Relaxed structures from a DFT study of these cases:
- MoO2Cl2 adsorbed on a full inhibitor layer of butanoic acid (bound by nPrCOOH + NH2* → C4H7O2* + NH3; 4.3 per nm²) on amorphous Si3N4 with 4.3 NH2 and 4.3 NH per nm²
- the reaction N-H* + MoO2Cl2 → N-MoO2Cl* + HCl at a full inhibitor layer of butanoic acid (bound by nPrCOOH + NH2* → C4H7O2* + NH3; 4.3 per nm²) on amorphous Si3N4 with 4.3 NH2 and 4.3 NH per nm²
- the reaction [C4H7O2]* + MoO2Cl2 → Cl* + [C4H7O2]MoO2Cl at a full inhibitor layer of butanoic acid (bound by nPrCOOH + NH2* → C4H7O2* + NH3; 4.3 per nm²) on amorphous Si3N4 with 4.3 NH2 and 4.3 NH per nm²
- MoO2Cl2 adsorbed on a full inhibitor layer of butanoic acid (bound by nPrCOOH + NH2* → C4H7O2* + NH3; 4.3 per nm²), less one molecule per cell, on amorphous Si3N4 with 4.3 NH2 and 4.3 NH per nm²
- the reaction N-H* + MoO2Cl2 → N-MoO2Cl* + HCl at a full inhibitor layer of butanoic acid (bound by nPrCOOH + NH2* → C4H7O2* + NH3; 4.3 per nm²), less one molecule per cell, on amorphous Si3N4 with 4.3 NH2 and 4.3 NH per nm²
- the reaction [C4H7O2]* + MoO2Cl2 → Cl* + [C4H7O2]MoO2Cl at a full inhibitor layer of butanoic acid (bound by nPrCOOH + NH2* → C4H7O2* + NH3; 4.3 per nm²), less one molecule per cell, on amorphous Si3N4 with 4.3 NH2 and 4.3 NH per nm²

They can include metastable forms and reference structures, such as a clean host or a free molecule. Learned potentials proposed many of the starting structures, and made any amorphous part.

A slab (C16ClH47MoN42O10Si31), relaxed in r2SCAN+rVV10 with the first 39 atoms held:
148
Lattice="10.7284 0 0 0.5929 10.8538 0 0 0 27.5" pbc="T T F"
H 2.188 4.547 6
H 5.754 2.33 6.18
H 10.494 4.261 6.169
H 3.997 7.335 6.398
H 6.981 8.052 6.417
H 3.483 2.948 6.589
H 6.258 10.457 6.727
H 5.228 4.859 6.786
Si 1.007 4.577 6.898
H 1.956 8.568 7.009
H 10.335 1.802 7.178
N 3.734 6.919 7.282
Si 5.192 1.868 7.478
N 3.711 2.662 7.536
N 8.811 6.255 7.483
H 2.967 10.382 7.474
N 5.474 0.144 7.553
H 8.732 0.884 7.605
H 11.187 8.916 7.608
N 0.959 6.191 7.706
Si 7.428 7.49 7.714
N 8.138 0.096 7.828
Si 4.791 5.75 7.882
Si 2.231 7.385 7.867
N 10.335 8.554 8.019
N 1.193 3.546 8.275
Si 10.277 6.88 8.401
N 3.258 10.443 8.433
Si 10.619 2.415 8.501
N 6.178 6.616 8.522
Si 6.697 0.455 8.707
N 6.376 2.136 8.839
Si 2.889 3.427 8.774
Si 9.291 9.658 8.783
Si 8.696 4.95 8.914
N 7.897 8.588 8.904
N 9.094 3.269 8.985
N 3.942 4.813 9.137
N 2.371 7.853 9.543
Si 2.27 0.799 9.615
N 0.552 1.154 9.57
Si 3.478 9.261 9.639
Si 7.484 3.039 9.849
N 9.796 5.963 9.785
N 7.268 4.744 9.881
N 3.095 2.267 9.994
N 4.976 8.643 10.024
Si 6.633 8.919 10.032
Si 6.414 6.199 10.216
N 7.11 10.531 10.332
N 9.654 10.556 10.291
Si 3.93 5.082 10.832
N 3.417 10.564 10.812
Si 10.529 0.279 10.897
Si 1.968 7.061 11.101
N 7.02 7.591 11.089
N 5 6.288 11.229
N 2.296 5.329 11.265
Si 10.029 5.75 11.444
N 7.744 2.515 11.514
Si 8.443 10.319 11.479
Si 3.681 2.451 11.611
Si 4.707 7.936 11.637
N 0.966 9.692 11.601
N 4.663 3.8 11.658
N 0.385 7.05 11.74
N 10.505 4.104 11.808
N 3.033 7.993 12.134
N 4.754 1.249 12.174
N 10.479 1.371 12.281
Si 9.396 2.778 12.314
Si 1.434 4.231 12.318
N 8.975 8.848 12.283
Si 4.378 10.7 12.258
Si 10.642 8.569 12.408
Si 6.46 1.695 12.544
N 8.687 6.002 12.474
Si 7.942 7.514 12.492
N 2.228 2.7 12.558
H 4.889 4.123 12.598
N 5.261 9.274 12.613
Si 2.138 9.353 12.833
N 7.428 0.351 12.861
Si 1.294 1.388 13.185
N 2.929 10.833 13.317
H 8.737 5.503 13.352
H 5.599 9.158 13.559
H 7.933 10.688 13.723
O 1.28 4.917 13.851
O 7.051 7.639 13.903
N 0.855 8.794 13.854
O 6.167 2.525 13.987
N 9.128 3.095 14.009
O 3.469 5.292 14.183
H 10.076 2.928 14.377
C 2.328 5.322 14.592
H 0.913 8.083 14.567
O 0.871 1.905 14.712
C 5.462 1.811 14.926
O 5.557 0.608 15.01
H 3.675 2.835 15.1
O 7.196 4.953 15.15
O 8.918 7.608 15.148
C 7.712 7.669 15.092
H 3.594 7.864 15.2
Mo 8.414 3.88 15.626
H 1.171 10.237 15.572
C 4.539 2.642 15.754
C 0.373 1.42 15.877
H 4.985 3.622 15.932
H 0.992 6.341 15.896
C 1.911 5.75 15.967
H 5.938 7.136 16.057
H 1.995 0.14 16.221
C 6.772 7.817 16.243
C 3.241 7.876 16.236
H 6.354 8.832 16.185
C 0.908 0.11 16.328
O 9.608 4.841 16.328
H 2.315 8.45 16.275
O 10.289 2.085 16.477
H 1.582 4.836 16.473
H 3.926 5.879 16.688
C 3.002 6.463 16.748
H 3.737 0.941 16.769
H 3.982 8.406 16.836
C 4.099 1.937 17.03
H 10.311 9.088 17.07
Cl 7.46 2.565 17.243
H 2.138 2.859 17.195
H 9.635 10.697 17.347
H 7.918 6.598 17.577
C 7.407 7.565 17.599
H 4.972 1.778 17.665
C 10.362 9.97 17.714
C 1.039 10.556 17.721
C 3.038 2.712 17.794
H 2.712 6.498 17.801
H 8.181 8.312 17.782
H 3.404 3.7 18.085
H 1.743 9.817 18.112
H 0.493 0.568 18.386
H 5.6 6.835 18.552
H 2.744 2.186 18.704
C 6.37 7.594 18.713
H 10.056 9.673 18.719
H 5.869 8.565 18.762
H 6.826 7.405 19.685

A slab (C16H48N42O8Si31), relaxed in r2SCAN+rVV10 with the first 39 atoms held:
145
Lattice="10.7284 0 0 0.5929 10.8538 0 0 0 27.5" pbc="T T F"
H 2.188 4.547 6
H 5.754 2.33 6.18
H 10.494 4.261 6.169
H 3.997 7.335 6.398
H 6.981 8.052 6.417
H 3.483 2.948 6.589
H 6.258 10.457 6.727
H 5.228 4.859 6.786
Si 1.007 4.577 6.898
H 1.956 8.568 7.009
H 10.335 1.802 7.178
N 3.734 6.919 7.282
Si 5.192 1.868 7.478
N 3.711 2.662 7.536
N 8.811 6.255 7.483
H 2.967 10.382 7.474
N 5.474 0.144 7.553
H 8.732 0.884 7.605
H 11.187 8.916 7.608
N 0.959 6.191 7.706
Si 7.428 7.49 7.714
N 8.138 0.096 7.828
Si 4.791 5.75 7.882
Si 2.231 7.385 7.867
N 10.335 8.554 8.019
N 1.193 3.546 8.275
Si 10.277 6.88 8.401
N 3.258 10.443 8.433
Si 10.619 2.415 8.501
N 6.178 6.616 8.522
Si 6.697 0.455 8.707
N 6.376 2.136 8.839
Si 2.889 3.427 8.774
Si 9.291 9.658 8.783
Si 8.696 4.95 8.914
N 7.897 8.588 8.904
N 9.094 3.269 8.985
N 3.942 4.813 9.137
N 2.371 7.853 9.543
Si 2.257 0.795 9.617
N 0.536 1.145 9.573
Si 3.48 9.26 9.637
Si 7.495 3.031 9.833
N 9.801 5.957 9.782
N 7.274 4.741 9.892
N 3.088 2.26 9.991
N 4.975 8.637 10.023
Si 6.632 8.921 10.031
Si 6.417 6.198 10.21
N 7.101 10.531 10.342
N 9.64 10.518 10.322
Si 3.934 5.088 10.829
N 3.403 10.559 10.814
Si 10.515 0.274 10.911
Si 1.969 7.071 11.1
N 7.033 7.589 11.081
N 5.009 6.288 11.235
N 2.305 5.342 11.275
Si 10.042 5.748 11.443
N 7.768 2.456 11.453
Si 8.418 10.33 11.519
Si 3.665 2.448 11.613
N 4.657 3.791 11.635
Si 4.71 7.939 11.642
N 0.948 9.691 11.632
N 11.108 7.062 11.723
N 10.525 4.105 11.795
N 3.036 8 12.138
N 4.737 1.253 12.208
N 10.47 1.366 12.29
Si 9.414 2.787 12.309
Si 1.443 4.228 12.309
Si 4.357 10.705 12.263
Si 10.633 8.561 12.427
N 8.947 8.849 12.382
Si 6.452 1.74 12.491
N 8.75 6.027 12.521
Si 7.928 7.489 12.499
N 2.22 2.699 12.55
H 4.903 4.092 12.576
N 5.255 9.284 12.613
Si 2.132 9.357 12.847
N 7.367 0.373 12.902
Si 1.269 1.409 13.22
H 8.518 5.279 13.173
N 2.914 10.841 13.328
H 5.752 9.272 13.494
H 7.824 10.672 13.743
O 6.207 2.761 13.788
O 1.291 4.936 13.841
N 9 3.318 13.879
O 6.98 7.36 13.871
N 0.87 8.749 13.87
O 3.473 5.25 14.264
H 9.773 3.71 14.403
H 8.416 2.762 14.492
C 2.311 5.35 14.597
H 0.984 8.019 14.556
O 0.921 1.967 14.735
H 9.376 0.438 14.967
H 3.978 2.453 15.006
C 6.932 8.008 15.043
C 6.083 2.334 15.077
O 7.058 9.212 15.124
H 6.778 5.181 15.24
H 10.59 6.432 15.282
H 0.696 10.509 15.497
O 6.984 1.747 15.625
C 4.782 2.714 15.705
H 4.757 3.81 15.735
C 10.108 0.423 15.786
C 10.784 1.755 15.763
H 8.309 5.779 15.828
C 1.875 5.97 15.902
H 2.329 6.969 15.933
C 7.248 5.7 16.08
C 0.374 6.025 16.161
C 6.645 7.099 16.202
H 10.734 5.004 16.283
H 5.552 7.02 16.271
O 10.621 2.636 16.568
H 2.378 5.407 16.695
H 4.423 1.024 16.969
H 9.452 10.031 16.976
C 9.443 0.093 17.113
C 4.559 2.103 17.079
H 6.979 7.612 17.106
H 2.455 2.661 17.165
H 7.52 3.903 17.261
H 11.099 7.894 17.268
H 8.728 0.879 17.362
C 7.086 4.899 17.363
C 10.769 6.859 17.389
H 6.031 4.784 17.626
H 9.694 6.876 17.575
H 5.46 2.234 17.682
C 3.357 2.721 17.778
H 3.54 3.778 17.994
H 1.064 10.013 17.989
H 7.581 5.394 18.202
C 11.044 10.769 18.241
H 0.524 6.458 18.283
H 0.249 0.85 18.442
H 3.149 2.225 18.727
H 10.555 10.456 19.165

A slab (C16Cl2H48MoN42O10Si31), relaxed in r2SCAN+rVV10 with the first 39 atoms held:
150
Lattice="10.7284 0 0 0.5929 10.8538 0 0 0 27.5" pbc="T T F"
H 2.188 4.547 6
H 5.754 2.33 6.18
H 10.494 4.261 6.169
H 3.997 7.335 6.398
H 6.981 8.052 6.417
H 3.483 2.948 6.589
H 6.258 10.457 6.727
H 5.228 4.859 6.786
Si 1.007 4.577 6.898
H 1.956 8.568 7.009
H 10.335 1.802 7.178
N 3.734 6.919 7.282
Si 5.192 1.868 7.478
N 3.711 2.662 7.536
N 8.811 6.255 7.483
H 2.967 10.382 7.474
N 5.474 0.144 7.553
H 8.732 0.884 7.605
H 11.187 8.916 7.608
N 0.959 6.191 7.706
Si 7.428 7.49 7.714
N 8.138 0.096 7.828
Si 4.791 5.75 7.882
Si 2.231 7.385 7.867
N 10.335 8.554 8.019
N 1.193 3.546 8.275
Si 10.277 6.88 8.401
N 3.258 10.443 8.433
Si 10.619 2.415 8.501
N 6.178 6.616 8.522
Si 6.697 0.455 8.707
N 6.376 2.136 8.839
Si 2.889 3.427 8.774
Si 9.291 9.658 8.783
Si 8.696 4.95 8.914
N 7.897 8.588 8.904
N 9.094 3.269 8.985
N 3.942 4.813 9.137
N 2.371 7.853 9.543
Si 2.256 0.8 9.615
N 0.538 1.148 9.576
Si 3.469 9.263 9.644
Si 7.495 3.029 9.839
N 9.801 5.953 9.782
N 7.274 4.739 9.889
N 3.096 2.255 9.983
N 4.972 8.655 10.024
Si 6.635 8.919 10.034
Si 6.42 6.194 10.209
N 7.101 10.53 10.338
N 9.64 10.529 10.32
Si 3.937 5.08 10.827
N 3.383 10.571 10.838
Si 10.517 0.27 10.909
Si 1.964 7.057 11.089
N 7.03 7.583 11.078
N 2.3 5.329 11.246
N 5.006 6.286 11.223
Si 10.032 5.75 11.447
N 7.774 2.461 11.462
Si 8.415 10.339 11.518
Si 3.687 2.442 11.597
N 4.674 3.785 11.619
Si 4.704 7.931 11.626
N 0.954 9.685 11.617
N 11.105 7.059 11.712
N 10.526 4.111 11.813
N 3.033 7.981 12.129
N 4.753 1.247 12.192
Si 4.397 10.692 12.249
N 10.485 1.363 12.297
Si 9.414 2.787 12.312
Si 1.452 4.23 12.3
Si 10.619 8.559 12.411
N 8.943 8.849 12.352
Si 6.463 1.74 12.529
N 2.228 2.685 12.524
N 8.738 6.034 12.522
Si 7.913 7.5 12.509
H 4.906 4.086 12.564
N 5.297 9.271 12.582
Si 2.121 9.317 12.835
N 7.389 0.379 12.907
Si 1.282 1.409 13.2
H 8.504 5.29 13.177
N 2.929 10.787 13.391
H 5.455 9.137 13.574
H 7.845 10.664 13.742
O 6.169 2.77 13.813
O 1.378 4.954 13.834
N 0.844 8.756 13.848
N 8.99 3.308 13.883
O 7.004 7.399 13.909
O 3.602 5.178 14.024
H 9.776 3.708 14.38
H 8.517 2.653 14.501
C 2.491 5.323 14.488
H 0.928 8.097 14.607
C 7.032 8.122 15.05
Cl 0.911 2.03 15.138
C 6.28 2.505 15.141
O 4.148 8.753 15.106
O 7.317 9.297 15.072
O 4.104 0.618 15.388
H 4.306 3.14 15.489
O 7.138 1.776 15.578
H 9.39 0.021 15.72
H 7.881 5.565 15.742
H 10.871 6.355 15.683
C 2.251 5.94 15.835
H 2.612 6.973 15.757
Mo 3.661 10.209 15.84
H 5.521 4.312 15.9
C 5.28 3.243 15.973
H 5.768 6.765 16.074
O 1.791 10.113 16.217
C 6.704 7.302 16.256
H 10.161 9.25 16.309
C 0.837 5.891 16.392
H 0.516 4.849 16.481
H 2.953 5.456 16.521
C 7.834 6.305 16.547
H 8.789 6.841 16.539
C 10.177 10.296 16.633
H 6.564 7.983 17.096
C 0.847 10.65 17.052
H 8.148 10.545 17.217
H 5.105 1.674 17.412
C 5.243 2.757 17.413
C 0.765 6.583 17.747
H 1.05 7.636 17.668
C 9.127 10.577 17.697
H 3.152 3.215 17.754
H 6.212 2.934 17.887
C 7.646 5.622 17.893
O 0.571 0.483 17.984
H 6.669 5.139 17.953
Cl 4.249 9.91 18.01
H 8.67 0.741 18.069
H 8.407 4.858 18.06
C 4.127 3.42 18.207
H 10.49 6.539 18.172
H 4.255 4.506 18.251
H 1.447 6.112 18.459
H 9.019 8.562 18.486
H 7.705 6.345 18.71
C 9.188 9.581 18.848
H 4.095 3.049 19.232
H 10.16 9.602 19.345
H 8.425 9.796 19.598

A slab (C12ClH41N42O6Si31), relaxed in r2SCAN+rVV10 with the first 39 atoms held:
133
Lattice="10.7284 0 0 0.5929 10.8538 0 0 0 27.5" pbc="T T F"
H 2.188 4.547 6
H 5.754 2.33 6.18
H 10.494 4.261 6.169
H 3.997 7.335 6.398
H 6.981 8.052 6.417
H 3.483 2.948 6.589
H 6.258 10.457 6.727
H 5.228 4.859 6.786
Si 1.007 4.577 6.898
H 1.956 8.568 7.009
H 10.335 1.802 7.178
N 3.734 6.919 7.282
Si 5.192 1.868 7.478
N 3.711 2.662 7.536
N 8.811 6.255 7.483
H 2.967 10.382 7.474
N 5.474 0.144 7.553
H 8.732 0.884 7.605
H 11.187 8.916 7.608
N 0.959 6.191 7.706
Si 7.428 7.49 7.714
N 8.138 0.096 7.828
Si 4.791 5.75 7.882
Si 2.231 7.385 7.867
N 10.335 8.554 8.019
N 1.193 3.546 8.275
Si 10.277 6.88 8.401
N 3.258 10.443 8.433
Si 10.619 2.415 8.501
N 6.178 6.616 8.522
Si 6.697 0.455 8.707
N 6.376 2.136 8.839
Si 2.889 3.427 8.774
Si 9.291 9.658 8.783
Si 8.696 4.95 8.914
N 7.897 8.588 8.904
N 9.094 3.269 8.985
N 3.942 4.813 9.137
N 2.371 7.853 9.543
Si 2.257 0.795 9.615
N 0.535 1.141 9.569
Si 3.483 9.259 9.633
Si 7.495 3.032 9.832
N 9.803 5.958 9.784
N 7.273 4.742 9.89
N 3.078 2.264 9.999
N 4.976 8.633 10.018
Si 6.633 8.92 10.032
Si 6.417 6.198 10.21
N 7.102 10.531 10.342
N 9.64 10.514 10.325
Si 3.931 5.09 10.829
N 3.412 10.558 10.805
Si 10.518 0.269 10.909
Si 1.966 7.078 11.104
N 7.035 7.587 11.079
N 5.009 6.287 11.235
N 2.301 5.345 11.271
Si 10.041 5.754 11.448
N 7.769 2.461 11.451
Si 8.417 10.328 11.522
Si 3.664 2.45 11.619
N 4.651 3.795 11.638
Si 4.71 7.938 11.641
N 0.954 9.687 11.628
N 11.107 7.067 11.737
N 10.525 4.112 11.807
N 3.036 8.001 12.144
N 4.742 1.256 12.202
Si 4.371 10.702 12.248
N 10.481 1.37 12.283
Si 9.414 2.784 12.306
Si 1.444 4.235 12.31
Si 10.631 8.571 12.44
N 8.943 8.848 12.387
Si 6.455 1.743 12.495
N 8.746 6.026 12.523
Si 7.923 7.487 12.502
N 2.217 2.703 12.572
H 4.897 4.1 12.578
N 5.266 9.283 12.601
N 7.37 0.376 12.898
Si 2.134 9.36 12.854
Si 1.278 1.388 13.214
H 8.513 5.274 13.172
N 2.935 10.836 13.309
H 5.774 9.286 13.477
O 6.196 2.76 13.795
O 1.327 4.945 13.849
H 7.892 10.713 13.768
N 8.982 3.308 13.877
O 6.971 7.344 13.87
N 0.859 8.794 13.881
O 3.527 5.25 14.186
H 9.782 3.657 14.392
H 8.465 2.675 14.48
C 2.379 5.345 14.568
H 0.943 8.125 14.63
C 6.864 8 15.034
C 6.117 2.357 15.093
H 4.011 2.498 15.107
O 6.95 9.206 15.112
Cl 0.814 1.803 15.186
H 6.966 5.17 15.287
H 10.664 6.337 15.478
O 7.019 1.755 15.622
C 4.846 2.776 15.762
H 4.834 3.874 15.757
C 2.006 5.938 15.903
H 2.382 6.969 15.898
H 8.381 5.945 15.953
C 7.319 5.756 16.139
H 5.486 6.893 16.164
C 6.568 7.086 16.187
H 10.944 4.843 16.336
C 0.532 5.889 16.279
H 2.614 5.42 16.652
H 4.539 1.125 17.087
H 6.777 7.641 17.103
C 4.68 2.207 17.161
H 2.583 2.743 17.333
H 7.657 4.004 17.372
C 7.158 4.972 17.433
H 0.532 7.652 17.546
C 10.987 6.595 17.599
H 5.606 2.351 17.721
H 6.103 4.79 17.654
C 3.511 2.843 17.9
H 9.931 6.538 17.867
H 3.69 3.91 18.067
H 7.578 5.519 18.281
H 0.833 6.143 18.412
H 3.359 2.38 18.876

A molecule (C4ClH7MoO4), relaxed in r2SCAN+rVV10:
17
C4ClH7MoO4
C 0.359 -1.956 1.001
C -0.89 -1.126 1.26
C -1.393 -0.425 -0.006
C -0.414 0.562 -0.53
O -0.132 0.652 -1.769
O 0.197 1.381 0.232
H 1.187 -1.333 0.656
H 0.687 -2.46 1.91
H 0.175 -2.719 0.242
H -0.693 -0.373 2.026
H -1.695 -1.76 1.634
H -1.622 -1.133 -0.804
H -2.309 0.136 0.212
Mo 1.254 2.232 -1.444
O 0.555 3.266 -2.567
O 2.553 1.451 -2.167
Cl 2.182 3.605 0.111
